Relaxed structures from a DFT study of an adatom of Se on the Se face on free-standing monolayer WSSe (Janus 2H)

They can include metastable forms and reference structures, such as a clean host or a free molecule. Learned potentials proposed many of the starting structures, and made any amorphous part.

A slab (S36Se37W36, charge -1, net moment 1 μB), relaxed in HSE06:
109
Lattice="19.3317 0 0 -9.6658 16.7417 0 0 0 19" pbc="T T F"
Se 9.667 13.997 6.674
Se 9.666 13.057 9.045
Se 0 1.864 9.097
Se 3.22 1.863 9.103
Se 6.443 1.867 9.106
Se 9.666 1.868 9.107
Se 12.89 1.867 9.107
Se 16.112 1.862 9.105
Se -1.611 4.656 9.101
Se 1.611 4.657 9.101
Se 4.833 4.657 9.104
Se 8.056 4.659 9.107
Se 11.277 4.658 9.107
Se 14.498 4.657 9.105
Se -3.224 7.449 9.102
Se 0 7.449 9.1
Se 3.224 7.449 9.102
Se 6.447 7.451 9.104
Se 9.666 7.451 9.109
Se 12.885 7.451 9.105
Se -4.839 10.241 9.102
Se -1.612 10.239 9.1
Se 1.612 10.24 9.1
Se 4.839 10.242 9.102
Se 8.063 10.244 9.104
Se 11.268 10.244 9.104
Se -6.451 13.031 9.09
Se -3.226 13.03 9.1
Se 0 13.031 9.102
Se 3.227 13.03 9.101
Se 6.451 13.031 9.091
Se -8.055 15.815 9.079
Se -4.84 15.821 9.104
Se -1.613 15.82 9.104
Se 1.614 15.82 9.105
Se 4.841 15.821 9.106
Se 8.055 15.814 9.079
W -0.001 -0.002 10.784
W 3.215 0.008 10.801
W 6.441 0.006 10.798
W 9.666 0.006 10.798
W 12.89 0.006 10.8
W 16.117 0.007 10.804
W -1.61 2.797 10.794
W 1.611 2.798 10.793
W 4.831 2.797 10.798
W 8.054 2.798 10.799
W 11.278 2.798 10.8
W 14.501 2.797 10.799
W -3.221 5.589 10.795
W 0 5.589 10.793
W 3.221 5.589 10.795
W 6.443 5.59 10.798
W 9.666 5.589 10.8
W 12.889 5.59 10.798
W -4.833 8.38 10.796
W -1.611 8.379 10.793
W 1.611 8.379 10.793
W 4.833 8.38 10.795
W 8.054 8.38 10.8
W 11.278 8.38 10.8
W -6.449 11.172 10.793
W -3.223 11.169 10.793
W 0 11.168 10.793
W 3.223 11.169 10.793
W 6.449 11.172 10.794
W 9.666 11.175 10.811
W -8.064 13.964 10.779
W -4.837 13.958 10.792
W -1.613 13.958 10.795
W 1.613 13.958 10.795
W 4.838 13.958 10.794
W 8.063 13.964 10.78
S 0 1.86 12.314
S 3.217 1.869 12.323
S 6.441 1.867 12.324
S 9.666 1.866 12.324
S 12.89 1.867 12.325
S 16.115 1.87 12.325
S -1.609 4.658 12.32
S 1.609 4.658 12.32
S 4.83 4.659 12.322
S 8.053 4.659 12.325
S 11.278 4.659 12.325
S 14.501 4.659 12.323
S 0 7.449 12.319
S -3.221 7.45 12.32
S 3.221 7.45 12.32
S 6.441 7.45 12.324
S 9.666 7.45 12.325
S 12.89 7.45 12.324
S -4.835 10.243 12.318
S -1.611 10.239 12.319
S 1.611 10.239 12.319
S 4.835 10.242 12.319
S 8.053 10.242 12.326
S 11.279 10.242 12.326
S -6.452 13.033 12.314
S -3.226 13.028 12.319
S 0 13.028 12.319
S 3.226 13.028 12.319
S 6.453 13.032 12.315
S 9.666 13.04 12.319
S -8.063 15.815 12.318
S -4.837 15.815 12.321
S -1.612 15.817 12.322
S 1.612 15.816 12.323
S 4.837 15.814 12.323
S 8.064 15.814 12.32

A slab (S36Se37W36, charge -1, net moment 1 μB), relaxed in HSE06:
109
Lattice="19.3317 0 0 -9.6658 16.7417 0 0 0 19" pbc="T T F"
Se 8.883 15.337 6.679
Se 8.074 15.8 9.039
Se -0.01 1.858 9.085
Se 3.212 1.858 9.098
Se 6.434 1.864 9.1
Se 9.658 1.865 9.101
Se 12.882 1.864 9.102
Se 16.102 1.854 9.098
Se -1.62 4.649 9.095
Se 1.602 4.651 9.094
Se 4.825 4.652 9.098
Se 8.047 4.655 9.101
Se 11.269 4.655 9.1
Se 14.492 4.651 9.098
Se -3.23 7.443 9.095
Se -0.008 7.444 9.093
Se 3.215 7.445 9.095
Se 6.438 7.447 9.098
Se 9.658 7.447 9.1
Se 12.879 7.446 9.098
Se -4.842 10.236 9.094
Se -1.619 10.235 9.094
Se 1.604 10.236 9.093
Se 4.828 10.239 9.094
Se 8.052 10.241 9.098
Se 11.265 10.24 9.097
Se -6.455 13.028 9.09
Se -3.231 13.027 9.094
Se -0.006 13.027 9.095
Se 3.219 13.03 9.095
Se 6.441 13.031 9.085
Se 9.652 13.028 9.073
Se -8.068 15.82 9.073
Se -4.846 15.817 9.097
Se -1.62 15.817 9.098
Se 1.607 15.818 9.098
Se 4.834 15.821 9.098
W 3.21 -0.001 10.795
W 6.435 0.003 10.792
W 9.658 0.003 10.792
W 12.88 0.004 10.794
W 16.107 0.002 10.806
W 1.599 2.791 10.787
W 4.822 2.794 10.793
W 8.046 2.794 10.793
W 11.269 2.795 10.794
W 14.492 2.795 10.794
W 17.712 2.789 10.787
W -0.009 5.585 10.786
W 3.212 5.584 10.788
W 6.435 5.586 10.792
W 9.658 5.586 10.793
W 12.881 5.586 10.792
W 16.103 5.584 10.789
W -1.618 8.375 10.786
W 1.603 8.376 10.786
W 4.825 8.377 10.788
W 8.047 8.378 10.792
W 11.27 8.378 10.792
W 14.492 8.376 10.788
W -3.229 11.166 10.786
W -0.007 11.165 10.786
W 3.214 11.167 10.786
W 6.438 11.171 10.787
W 9.661 11.172 10.795
W 12.88 11.167 10.787
W -4.842 13.956 10.787
W -1.619 13.955 10.789
W 1.604 13.955 10.789
W 4.83 13.96 10.787
W 8.056 13.96 10.775
W 11.261 13.961 10.776
W 9.659 16.736 10.775
S -0.009 1.857 12.31
S 3.208 1.863 12.316
S 6.434 1.863 12.318
S 9.657 1.863 12.318
S 12.881 1.864 12.319
S 16.105 1.865 12.32
S -1.617 4.652 12.312
S 1.6 4.652 12.312
S 4.822 4.655 12.316
S 8.046 4.656 12.318
S 11.27 4.656 12.318
S 14.493 4.657 12.317
S -3.228 7.446 12.314
S -0.008 7.445 12.312
S 3.213 7.446 12.313
S 6.434 7.448 12.316
S 9.658 7.448 12.318
S 12.882 7.447 12.316
S -4.84 10.238 12.313
S -1.618 10.235 12.312
S 1.604 10.236 12.312
S 4.826 10.24 12.312
S 8.046 10.242 12.316
S 11.273 10.239 12.317
S -6.459 13.03 12.307
S -3.231 13.024 12.313
S -0.007 13.024 12.314
S 3.218 13.026 12.312
S 6.442 13.031 12.31
S 9.66 13.035 12.313
S -8.07 15.81 12.313
S -4.842 15.811 12.317
S -1.619 15.813 12.316
S 1.603 15.813 12.318
S 4.826 15.814 12.321
S 8.057 15.811 12.314

A slab (S36Se37W36, charge -2), relaxed in HSE06:
109
Lattice="19.3317 0 0 -9.6658 16.7417 0 0 0 19" pbc="T T F"
Se 9.666 14.884 6.705
Se 9.659 13.067 8.976
Se -8.099 15.794 8.976
Se 8.084 15.795 8.978
Se 3.21 1.845 9.074
Se 16.108 1.845 9.074
Se -0.007 1.854 9.054
Se 6.433 1.862 9.08
Se 9.659 1.864 9.079
Se 12.885 1.862 9.08
Se -1.618 4.647 9.07
Se 1.604 4.647 9.07
Se 4.824 4.649 9.075
Se 14.493 4.649 9.075
Se 8.048 4.654 9.079
Se 11.27 4.654 9.079
Se -3.231 7.443 9.071
Se -0.007 7.444 9.067
Se 3.217 7.443 9.071
Se 6.441 7.449 9.075
Se 9.659 7.45 9.08
Se 12.877 7.449 9.075
Se -4.847 10.239 9.07
Se -1.619 10.236 9.067
Se 1.605 10.236 9.067
Se 4.833 10.239 9.07
Se 8.062 10.249 9.074
Se 11.256 10.249 9.074
Se -6.46 13.031 9.054
Se -3.236 13.029 9.07
Se -0.007 13.028 9.071
Se 3.222 13.029 9.07
Se 6.446 13.03 9.054
Se -4.859 15.821 9.074
Se -1.623 15.817 9.075
Se 1.609 15.817 9.075
Se 4.845 15.821 9.074
W 8.072 13.969 10.729
W 11.246 13.969 10.729
W 9.66 16.719 10.729
W 6.433 0.001 10.77
W 9.659 0.001 10.768
W 12.885 0.001 10.77
W 1.604 2.786 10.759
W 4.821 2.793 10.77
W 8.047 2.793 10.771
W 11.271 2.793 10.771
W 14.496 2.792 10.77
W 17.714 2.786 10.759
W -0.007 5.585 10.76
W 3.212 5.583 10.764
W 6.434 5.586 10.768
W 9.659 5.586 10.771
W 12.884 5.586 10.768
W 16.105 5.583 10.764
W -1.617 8.375 10.76
W 1.603 8.375 10.761
W 4.826 8.378 10.764
W 8.047 8.38 10.77
W 11.271 8.38 10.77
W 14.492 8.378 10.764
W -3.229 11.165 10.76
W -0.007 11.164 10.761
W 3.215 11.165 10.76
W 6.444 11.17 10.759
W 9.659 11.185 10.782
W 12.874 11.17 10.759
W -4.847 13.959 10.759
W -1.62 13.954 10.764
W 1.606 13.954 10.764
W 4.833 13.959 10.759
W -6.468 16.736 10.782
W 6.454 16.736 10.782
S -0.007 1.843 12.272
S 3.206 1.862 12.293
S 6.433 1.862 12.294
S 9.659 1.861 12.294
S 12.885 1.862 12.294
S 16.112 1.862 12.293
S -1.613 4.649 12.285
S 1.599 4.649 12.285
S 4.821 4.655 12.293
S 8.045 4.656 12.295
S 11.272 4.656 12.294
S 14.497 4.655 12.293
S -3.227 7.446 12.288
S -0.007 7.445 12.286
S 3.213 7.446 12.288
S 6.434 7.449 12.293
S 9.659 7.449 12.294
S 12.884 7.448 12.293
S -4.843 10.242 12.285
S -1.618 10.235 12.286
S 1.604 10.235 12.286
S 4.829 10.242 12.285
S 8.046 10.244 12.293
S 11.272 10.244 12.293
S -6.469 13.036 12.272
S -3.236 13.024 12.285
S -0.007 13.023 12.288
S 3.222 13.024 12.285
S 6.455 13.036 12.272
S 9.659 13.049 12.283
S -8.083 15.804 12.283
S -4.846 15.809 12.293
S -1.62 15.811 12.293
S 1.606 15.811 12.293
S 4.833 15.809 12.293
S 8.069 15.804 12.283

A slab (S36Se37W36, charge -2), relaxed in HSE06:
109
Lattice="19.3317 0 0 -9.6658 16.7417 0 0 0 19" pbc="T T F"
Se 9.659 14.874 6.705
Se 9.666 13.063 8.976
Se -8.091 15.792 8.978
Se 8.093 15.79 8.975
Se 0 1.85 9.054
Se 3.217 1.841 9.074
Se 16.115 1.841 9.074
Se 6.44 1.858 9.08
Se 9.666 1.86 9.079
Se 12.892 1.858 9.08
Se -1.611 4.643 9.07
Se 1.611 4.643 9.07
Se 4.832 4.645 9.075
Se 14.5 4.645 9.075
Se 8.055 4.65 9.079
Se 11.277 4.65 9.079
Se -3.224 7.439 9.071
Se 0 7.44 9.067
Se 3.224 7.439 9.071
Se 6.448 7.445 9.075
Se 9.666 7.445 9.08
Se 12.884 7.445 9.075
Se -4.839 10.235 9.07
Se -1.612 10.232 9.067
Se 1.612 10.232 9.067
Se 4.84 10.235 9.07
Se 8.069 10.245 9.074
Se 11.263 10.245 9.074
Se -6.453 13.026 9.053
Se -3.229 13.025 9.07
Se 0 13.024 9.071
Se 3.229 13.025 9.07
Se 6.453 13.027 9.053
Se -4.852 15.817 9.074
Se -1.616 15.813 9.075
Se 1.616 15.813 9.075
Se 4.852 15.817 9.074
W 8.079 13.966 10.729
W 11.253 13.965 10.729
W 9.665 16.715 10.729
W 1.611 2.782 10.759
W 4.828 2.789 10.77
W 8.053 2.789 10.771
W 11.278 2.789 10.771
W 14.503 2.789 10.77
W 17.721 2.782 10.759
W -3.219 5.579 10.764
W 0 5.581 10.76
W 3.219 5.579 10.764
W 6.441 5.582 10.768
W 9.666 5.582 10.771
W 12.891 5.582 10.768
W -4.833 8.374 10.764
W -1.61 8.371 10.761
W 1.61 8.371 10.761
W 4.833 8.374 10.764
W 8.054 8.376 10.77
W 11.278 8.376 10.77
W -3.222 11.161 10.76
W 0 11.16 10.76
W 3.222 11.161 10.76
W 6.451 11.166 10.759
W 9.666 11.18 10.782
W 12.881 11.165 10.759
W -1.613 13.95 10.764
W 1.613 13.95 10.764
W -4.84 13.955 10.759
W 4.84 13.955 10.759
W -6.461 16.732 10.781
W -3.226 16.739 10.77
W 0 16.739 10.768
W 3.226 16.739 10.77
W 6.461 16.732 10.782
S 0 1.839 12.272
S 3.213 1.858 12.293
S 6.44 1.858 12.294
S 9.666 1.857 12.295
S 12.892 1.858 12.294
S 16.119 1.858 12.293
S -1.606 4.645 12.285
S 1.606 4.645 12.285
S 4.828 4.651 12.293
S 8.052 4.652 12.295
S 11.279 4.652 12.295
S 14.504 4.651 12.293
S -3.22 7.442 12.288
S 0 7.441 12.286
S 3.22 7.442 12.288
S 6.441 7.445 12.293
S 9.666 7.446 12.294
S 12.891 7.445 12.293
S -4.836 10.238 12.285
S -1.611 10.231 12.286
S 1.611 10.231 12.286
S 4.836 10.238 12.285
S 8.053 10.24 12.293
S 11.279 10.24 12.293
S -6.462 13.032 12.272
S -3.23 13.02 12.285
S 0 13.019 12.288
S 3.23 13.02 12.285
S 6.462 13.032 12.272
S 9.666 13.046 12.282
S -8.076 15.8 12.282
S -4.84 15.805 12.293
S -1.613 15.807 12.293
S 1.613 15.807 12.293
S 4.84 15.805 12.293
S 8.076 15.799 12.283

A slab (S36Se37W36), relaxed in rev-vdW-DF2:
109
Lattice="19.4273 0 0 -9.7137 16.8245 0 0 0 19" pbc="T T F"
Se 8.094 15.892 6.783
Se 0.006 1.872 8.941
Se 3.238 1.869 8.948
Se 6.475 1.87 8.943
Se 9.713 1.87 8.943
Se 12.951 1.87 8.946
Se 16.185 1.873 8.94
Se -1.618 4.669 8.945
Se 1.62 4.674 8.942
Se 4.857 4.673 8.943
Se 8.095 4.673 8.944
Se 11.332 4.673 8.943
Se 14.569 4.675 8.942
Se -3.238 7.477 8.939
Se 0 7.477 8.939
Se 3.239 7.477 8.941
Se 6.477 7.477 8.943
Se 9.713 7.477 8.943
Se 12.951 7.477 8.942
Se -4.858 10.282 8.939
Se -1.619 10.282 8.939
Se 1.619 10.282 8.939
Se 4.857 10.28 8.941
Se 8.095 10.281 8.947
Se 11.333 10.28 8.942
Se -6.48 13.089 8.945
Se -3.239 13.086 8.939
Se 0 13.086 8.939
Se 3.241 13.088 8.944
Se 6.476 13.08 8.941
Se 9.714 13.08 8.941
Se -8.09 15.893 8.941
Se -4.856 15.891 8.943
Se -1.62 15.891 8.942
Se 1.617 15.891 8.941
Se 4.851 15.893 8.94
Se 8.096 15.891 9.048
W 0.046 0.026 10.675
W 6.477 0 10.658
W 9.713 0.001 10.657
W 16.144 0.026 10.673
W 1.616 2.81 10.662
W 4.859 2.805 10.66
W 8.095 2.804 10.659
W 11.331 2.805 10.659
W 14.573 2.81 10.661
W 17.809 2.798 10.662
W -3.24 5.609 10.656
W 0.002 5.609 10.657
W 3.239 5.609 10.658
W 6.476 5.608 10.658
W 9.714 5.608 10.658
W 12.951 5.609 10.657
W -4.856 8.413 10.655
W -1.619 8.412 10.654
W 1.618 8.413 10.655
W 4.857 8.411 10.657
W 8.095 8.41 10.659
W 11.332 8.411 10.658
W -6.476 11.214 10.657
W -3.238 11.217 10.654
W 0 11.217 10.654
W 3.238 11.214 10.656
W 6.47 11.216 10.661
W 9.72 11.216 10.662
W -4.855 14.021 10.657
W -1.619 14.02 10.655
W 1.617 14.022 10.656
W 4.862 14.024 10.661
W 8.096 13.969 10.673
W 11.327 14.024 10.663
W -6.472 16.82 10.663
W 3.235 16.82 10.66
S 0.005 1.886 12.217
S 3.239 1.871 12.201
S 6.477 1.869 12.201
S 9.713 1.869 12.2
S 12.95 1.87 12.199
S 16.184 1.884 12.216
S -1.619 4.675 12.196
S 1.62 4.68 12.201
S 4.857 4.675 12.2
S 8.095 4.673 12.2
S 11.332 4.675 12.2
S 14.57 4.679 12.2
S -3.237 7.479 12.197
S 0 7.479 12.197
S 3.237 7.479 12.198
S 6.475 7.477 12.2
S 9.714 7.477 12.2
S 12.953 7.478 12.198
S -4.855 10.281 12.197
S -1.619 10.282 12.195
S 1.618 10.282 12.197
S 4.853 10.278 12.2
S 8.094 10.28 12.199
S 11.337 10.278 12.201
S -6.474 13.085 12.196
S -3.237 13.084 12.197
S -0.001 13.085 12.197
S 3.237 13.085 12.195
S 6.465 13.074 12.215
S 9.725 13.074 12.217
S -8.078 15.886 12.217
S -4.851 15.888 12.201
S -1.619 15.888 12.198
S 1.614 15.889 12.2
S 4.841 15.886 12.215
S 8.096 15.891 12.169

A slab (S36Se37W36, charge -1, net moment 1 μB), relaxed in rev-vdW-DF2:
109
Lattice="19.4273 0 0 -9.7137 16.8245 0 0 0 19" pbc="T T F"
Se 8.798 15.484 6.659
Se 8.121 15.875 9.036
Se -0.002 1.859 9.068
Se 3.233 1.863 9.078
Se 6.473 1.869 9.077
Se 9.714 1.87 9.076
Se 12.955 1.868 9.079
Se 16.191 1.86 9.075
Se -1.619 4.665 9.075
Se 1.617 4.668 9.074
Se 4.855 4.671 9.076
Se 8.094 4.674 9.077
Se 11.333 4.673 9.076
Se 14.572 4.67 9.074
Se -3.238 7.475 9.072
Se 0 7.476 9.071
Se 3.239 7.477 9.074
Se 6.477 7.48 9.076
Se 9.713 7.481 9.077
Se 12.95 7.478 9.074
Se -4.859 10.283 9.071
Se -1.618 10.281 9.071
Se 1.621 10.283 9.071
Se 4.86 10.286 9.074
Se 8.098 10.289 9.078
Se 11.329 10.287 9.074
Se -6.483 13.09 9.07
Se -3.24 13.087 9.071
Se 0.002 13.087 9.072
Se 3.246 13.09 9.075
Se 6.484 13.093 9.068
Se 9.705 13.092 9.057
Se -8.104 15.894 9.057
Se -4.864 15.89 9.074
Se -1.62 15.891 9.075
Se 1.623 15.89 9.074
Se 4.866 15.893 9.075
W 12.951 -0.002 10.793
W 1.615 2.801 10.79
W 4.854 2.803 10.792
W 8.094 2.803 10.79
W 11.333 2.804 10.791
W 14.572 2.805 10.793
W 17.808 2.797 10.791
W -3.237 5.607 10.788
W -0.001 5.608 10.787
W 3.236 5.607 10.789
W 6.474 5.609 10.79
W 9.714 5.609 10.79
W 12.953 5.608 10.789
W -4.855 8.413 10.786
W -1.618 8.412 10.785
W 1.618 8.413 10.786
W 4.856 8.415 10.789
W 8.094 8.415 10.792
W 11.334 8.415 10.79
W -6.476 11.217 10.786
W -3.237 11.216 10.785
W 0 11.216 10.785
W 3.238 11.217 10.787
W 6.476 11.221 10.79
W 9.718 11.222 10.795
W -4.858 14.02 10.786
W -1.619 14.019 10.786
W 1.62 14.02 10.788
W 4.863 14.025 10.791
W 8.102 14.025 10.789
W 11.324 14.026 10.783
W -6.479 16.818 10.796
W -3.24 16.822 10.79
W 0.001 16.823 10.789
W 6.481 16.821 10.807
W 9.714 16.816 10.789
S -0.001 1.865 12.332
S 3.233 1.868 12.331
S 6.474 1.867 12.331
S 9.713 1.868 12.331
S 12.952 1.869 12.332
S 16.19 1.869 12.337
S -1.618 4.671 12.328
S 1.616 4.673 12.329
S 4.854 4.674 12.331
S 8.094 4.674 12.33
S 11.334 4.675 12.331
S 14.572 4.676 12.332
S -3.236 7.478 12.327
S 0 7.478 12.327
S 3.236 7.479 12.328
S 6.474 7.479 12.331
S 9.715 7.48 12.331
S 12.954 7.479 12.329
S -4.856 10.283 12.327
S -1.619 10.282 12.326
S 1.618 10.282 12.327
S 4.856 10.284 12.329
S 8.094 10.286 12.331
S 11.337 10.284 12.331
S -6.481 13.088 12.324
S -3.239 13.084 12.327
S 0 13.084 12.327
S 3.24 13.086 12.328
S 6.479 13.089 12.332
S 9.716 13.091 12.335
S -8.098 15.885 12.335
S -4.856 15.885 12.332
S -1.619 15.887 12.329
S 1.618 15.887 12.332
S 4.857 15.89 12.337
S 8.101 15.886 12.341

A slab (S36Se37W36, charge -2), relaxed in rev-vdW-DF2:
109
Lattice="19.4273 0 0 -9.7137 16.8245 0 0 0 19" pbc="T T F"
Se 9.711 14.954 6.669
Se 9.714 13.125 8.986
Se -8.128 15.871 8.988
Se 8.129 15.87 8.985
Se 0 1.854 9.057
Se 3.231 1.851 9.075
Se 6.471 1.867 9.08
Se 9.714 1.87 9.079
Se 12.956 1.867 9.08
Se 16.196 1.852 9.075
Se -1.618 4.665 9.072
Se 1.617 4.665 9.072
Se 4.855 4.668 9.076
Se 8.095 4.673 9.079
Se 11.332 4.674 9.078
Se 14.573 4.669 9.075
Se -3.24 7.477 9.073
Se 0 7.477 9.068
Se 3.24 7.476 9.072
Se 6.479 7.482 9.075
Se 9.714 7.483 9.08
Se 12.948 7.482 9.076
Se -4.864 10.287 9.072
Se -1.62 10.282 9.068
Se 1.619 10.282 9.068
Se 4.863 10.287 9.071
Se 8.107 10.297 9.075
Se 11.32 10.297 9.075
Se -6.489 13.094 9.057
Se -3.246 13.089 9.072
Se 0 13.088 9.073
Se 3.246 13.089 9.071
Se 6.489 13.093 9.057
Se -4.876 15.893 9.075
Se -1.625 15.891 9.076
Se 1.624 15.891 9.075
Se 4.876 15.893 9.075
W 1.618 2.796 10.784
W 4.852 2.803 10.793
W 8.093 2.803 10.792
W 11.334 2.803 10.792
W 14.575 2.803 10.792
W 17.81 2.796 10.784
W -3.235 5.607 10.787
W 0 5.609 10.784
W 3.234 5.607 10.787
W 6.473 5.61 10.79
W 9.714 5.61 10.792
W 12.955 5.61 10.79
W -4.856 8.416 10.787
W -1.618 8.413 10.783
W 1.618 8.413 10.783
W 4.856 8.416 10.786
W 8.093 8.417 10.792
W 11.334 8.417 10.792
W -3.237 11.216 10.784
W 0 11.215 10.783
W 3.237 11.216 10.783
W 6.482 11.222 10.783
W 9.714 11.236 10.803
W 12.945 11.222 10.784
W -4.865 14.024 10.784
W -1.622 14.018 10.787
W 1.621 14.018 10.786
W 4.865 14.024 10.783
W 8.118 14.034 10.762
W 11.309 14.034 10.762
W -6.492 16.815 10.804
W -3.241 16.821 10.793
W 0 16.821 10.79
W 3.241 16.821 10.792
W 6.493 16.815 10.803
W 9.713 16.797 10.762
S 0 1.85 12.315
S 3.23 1.867 12.331
S 6.472 1.867 12.331
S 9.714 1.867 12.331
S 12.956 1.867 12.331
S 16.197 1.866 12.33
S -1.614 4.668 12.324
S 1.614 4.668 12.324
S 4.852 4.675 12.33
S 8.092 4.675 12.331
S 11.335 4.675 12.331
S 14.575 4.675 12.33
S -3.236 7.479 12.326
S 0 7.478 12.325
S 3.235 7.479 12.326
S 6.472 7.481 12.33
S 9.714 7.482 12.331
S 12.955 7.481 12.33
S -4.859 10.289 12.324
S -1.618 10.281 12.325
S 1.618 10.281 12.325
S 4.859 10.289 12.324
S 8.093 10.29 12.331
S 11.334 10.29 12.331
S -6.493 13.095 12.315
S -3.245 13.084 12.324
S 0 13.083 12.326
S 3.245 13.084 12.324
S 6.492 13.095 12.315
S 9.713 13.105 12.328
S -8.112 15.88 12.328
S -4.863 15.884 12.331
S -1.62 15.885 12.33
S 1.62 15.885 12.33
S 4.863 15.884 12.33
S 8.111 15.88 12.328
